Relaxed surfaces of HfTiN2 (R-3m)

Miller indices refer to the conventional cell with roughly a = 3.1 Å, c = 15.2 Å. A slab's termination, or an adsorbate's site, needn't be the most stable one. Unless it was free, the lattice is the bulk crystal's, which may come from another functional.

A (10-14) slab (7 Hf, 14 N and 7 Ti atoms), relaxed in r2SCAN:
28
Lattice="3.1194 0 0 0 6.1911 0 0 0 28.2288" pbc="T T F"
N 0 3.059 7.477
N 0 6.101 7.47
Hf 1.56 1.463 7.578
Ti 1.56 4.618 7.689
N 1.56 1.463 9.688
Hf 0 3.057 9.739
N 1.56 4.632 9.711
Ti 0 6.116 9.713
N 0 0.019 11.902
Ti 1.56 1.536 11.92
Hf 1.56 4.62 11.905
N 0 3.035 11.954
Hf 0 0 14.114
N 1.56 1.576 14.089
Ti 0 3.096 14.114
N 1.56 4.615 14.14
Hf 1.56 1.571 16.324
N 0 3.156 16.275
Ti 1.56 4.655 16.309
N 0 6.172 16.327
Ti 0 0.076 18.516
N 1.56 1.559 18.518
Hf 0 3.134 18.49
N 1.56 4.728 18.541
Ti 1.56 1.573 20.539
Hf 1.56 4.728 20.651
N 0 0.09 20.759
N 0 3.132 20.752

A (10-14) slab (4 Hf, 8 N and 4 Ti atoms), relaxed in RPBE:
16
Lattice="3.1522 0 0 0 6.2553 0 0 0 21.7075" pbc="T T F"
N 0 3.082 7.482
N 0 6.157 7.462
Hf 1.576 1.468 7.585
Ti 1.576 4.67 7.694
N 1.576 1.47 9.705
N 1.576 4.671 9.718
Ti 0 6.172 9.728
Hf 0 3.075 9.779
Hf 1.576 4.67 11.929
N 0 0.02 12.002
Ti 1.576 1.573 11.98
N 0 3.074 11.99
Ti 0 3.075 14.014
Hf 0 0.022 14.123
N 1.576 1.588 14.245
N 1.576 4.664 14.226

A (10-14) slab with H added as an adsorbate (1 H, 8 Hf, 16 N and 8 Ti atoms), relaxed in RPBE with the first 16 atoms held:
33
Lattice="-6.3045 0 0 -3.1522 -6.2553 0 0 0 21.7075" pbc="T T F"
N -6.304 -3.174 6.232
N -3.152 -3.174 6.232
N -6.304 -0.098 6.212
N -3.152 -0.098 6.212
Hf -7.881 -4.787 6.335
Hf -4.728 -4.787 6.335
Ti -4.728 -1.585 6.444
Ti -1.576 -1.585 6.444
N -7.881 -4.786 8.455
N -4.728 -4.786 8.455
Hf -6.304 -3.18 8.529
Hf -3.152 -3.18 8.529
N -4.728 -1.584 8.468
N -1.576 -1.584 8.468
Ti -6.304 -0.084 8.478
Ti -3.152 -0.084 8.478
N -3.152 -6.247 10.715
Ti -7.952 -4.725 10.712
Ti -4.657 -4.724 10.713
N -3.152 -3.166 10.744
Hf -4.749 -1.563 10.687
Hf -1.555 -1.562 10.687
N -6.304 -6.237 10.758
N -6.305 -3.209 10.759
Ti -6.305 -3.176 12.755
Ti -3.151 -3.208 12.755
Hf -6.304 -6.246 12.879
N -7.88 -4.685 12.932
N -4.729 -4.684 12.932
N -4.725 -1.617 12.942
N -1.579 -1.616 12.942
Hf -6.305 -0.019 13.161
H -3.152 -6.248 15.056

A (10-14) slab with H added as an adsorbate (1 H, 8 Hf, 16 N and 8 Ti atoms), relaxed in RPBE with the first 16 atoms held:
33
Lattice="-6.3045 0 0 -3.1522 -6.2553 0 0 0 21.7075" pbc="T T F"
N -6.304 -3.174 6.232
N -3.152 -3.174 6.232
N -6.304 -0.098 6.212
N -3.152 -0.098 6.212
Hf -7.881 -4.787 6.335
Hf -4.728 -4.787 6.335
Ti -4.728 -1.585 6.444
Ti -1.576 -1.585 6.444
N -7.881 -4.786 8.455
N -4.728 -4.786 8.455
Hf -6.304 -3.18 8.529
Hf -3.152 -3.18 8.529
N -4.728 -1.584 8.468
N -1.576 -1.584 8.468
Ti -6.304 -0.084 8.478
Ti -3.152 -0.084 8.478
Ti -7.881 -4.738 10.671
Ti -4.728 -4.721 10.749
N -6.309 -3.193 10.739
N -3.147 -3.193 10.739
Hf -4.728 -1.565 10.67
Hf -1.576 -1.563 10.707
N -6.304 -6.247 10.804
N -3.152 -6.247 10.804
Ti -6.272 -3.201 12.738
Ti -3.184 -3.201 12.738
N -7.881 -4.614 12.788
N -4.728 -1.71 12.855
N -4.728 -4.708 13.018
N -1.576 -1.597 12.982
Hf -6.255 -0.004 13.026
Hf -3.201 -0.004 13.026
H -7.881 -6.242 14.581

A (10-14) slab with OH added as an adsorbate (1 H, 8 Hf, 16 N, 1 O and 8 Ti atoms), relaxed in RPBE with the first 16 atoms held:
34
Lattice="-6.3045 0 0 -3.1522 -6.2553 0 0 0 21.7075" pbc="T T F"
N -6.304 -3.174 6.232
N -3.152 -3.174 6.232
N -6.304 -0.098 6.212
N -3.152 -0.098 6.212
Hf -7.881 -4.787 6.335
Hf -4.728 -4.787 6.335
Ti -4.728 -1.585 6.444
Ti -1.576 -1.585 6.444
N -7.881 -4.786 8.455
N -4.728 -4.786 8.455
Hf -6.304 -3.18 8.529
Hf -3.152 -3.18 8.529
N -4.728 -1.584 8.468
N -1.576 -1.584 8.468
Ti -6.304 -0.084 8.478
Ti -3.152 -0.084 8.478
N -6.304 -6.239 10.739
Ti -7.955 -4.727 10.698
Ti -4.652 -4.728 10.701
N -3.151 -3.165 10.741
Hf -4.753 -1.565 10.681
Hf -1.551 -1.566 10.681
N -3.152 -6.253 10.754
N -6.304 -3.217 10.757
Ti -6.301 -3.18 12.74
Ti -3.15 -3.217 12.738
Hf -6.304 -6.251 12.846
N -7.882 -4.695 12.918
N -4.724 -4.693 12.928
N -4.723 -1.627 12.935
N -1.581 -1.626 12.932
Hf -6.304 -0.033 13.249
O -6.284 -0.057 15.237
H -3.291 -5.685 15.951

A (10-14) slab with OH added as an adsorbate (1 H, 8 Hf, 16 N, 1 O and 8 Ti atoms), relaxed in RPBE with the first 16 atoms held:
34
Lattice="-6.3045 0 0 -3.1522 -6.2553 0 0 0 21.7075" pbc="T T F"
N -6.304 -3.174 6.232
N -3.152 -3.174 6.232
N -6.304 -0.098 6.212
N -3.152 -0.098 6.212
Hf -7.881 -4.787 6.335
Hf -4.728 -4.787 6.335
Ti -4.728 -1.585 6.444
Ti -1.576 -1.585 6.444
N -7.881 -4.786 8.455
N -4.728 -4.786 8.455
Hf -6.304 -3.18 8.529
Hf -3.152 -3.18 8.529
N -4.728 -1.584 8.468
N -1.576 -1.584 8.468
Ti -6.304 -0.084 8.478
Ti -3.152 -0.084 8.478
Ti -4.728 -4.747 10.65
N -6.299 -3.196 10.734
N -3.158 -3.196 10.734
Hf -4.728 -1.564 10.715
Hf -1.576 -1.563 10.666
N -6.306 -6.25 10.807
N -3.151 -6.25 10.807
Ti -7.881 -4.718 10.755
Ti -6.335 -3.212 12.728
Ti -3.122 -3.212 12.728
N -4.728 -4.627 12.768
N -1.576 -1.735 12.849
N -7.881 -4.719 13.026
N -4.728 -1.598 12.986
Hf -3.109 -0.002 13.04
Hf -0.043 -0.002 13.04
O -4.728 -6.198 14.795
H -1.576 -0.768 15.31

A (10-14) slab (8 Hf, 16 N and 8 Ti atoms), relaxed in RPBE with the first 16 atoms held:
32
Lattice="-6.3045 0 0 -3.1522 -6.2553 0 0 0 21.7075" pbc="T T F"
N -6.304 -3.174 6.232
N -3.152 -3.174 6.232
N -6.304 -0.098 6.212
N -3.152 -0.098 6.212
Hf -7.881 -4.787 6.335
Hf -4.728 -4.787 6.335
Ti -4.728 -1.585 6.444
Ti -1.576 -1.585 6.444
N -7.881 -4.786 8.455
N -4.728 -4.786 8.455
Hf -6.304 -3.18 8.529
Hf -3.152 -3.18 8.529
N -4.728 -1.584 8.468
N -1.576 -1.584 8.468
Ti -6.304 -0.084 8.478
Ti -3.152 -0.084 8.478
N -6.305 -6.239 10.749
N -3.152 -6.238 10.748
Ti -7.878 -4.68 10.726
Ti -4.73 -4.681 10.724
N -6.304 -3.182 10.737
N -3.153 -3.185 10.738
Hf -4.728 -1.588 10.674
Hf -1.576 -1.588 10.674
Ti -6.302 -3.187 12.757
Ti -3.154 -3.187 12.758
Hf -6.305 -6.236 12.867
Hf -3.152 -6.237 12.867
N -7.881 -4.671 12.987
N -4.728 -4.673 12.987
N -4.729 -1.594 12.968
N -1.576 -1.594 12.968
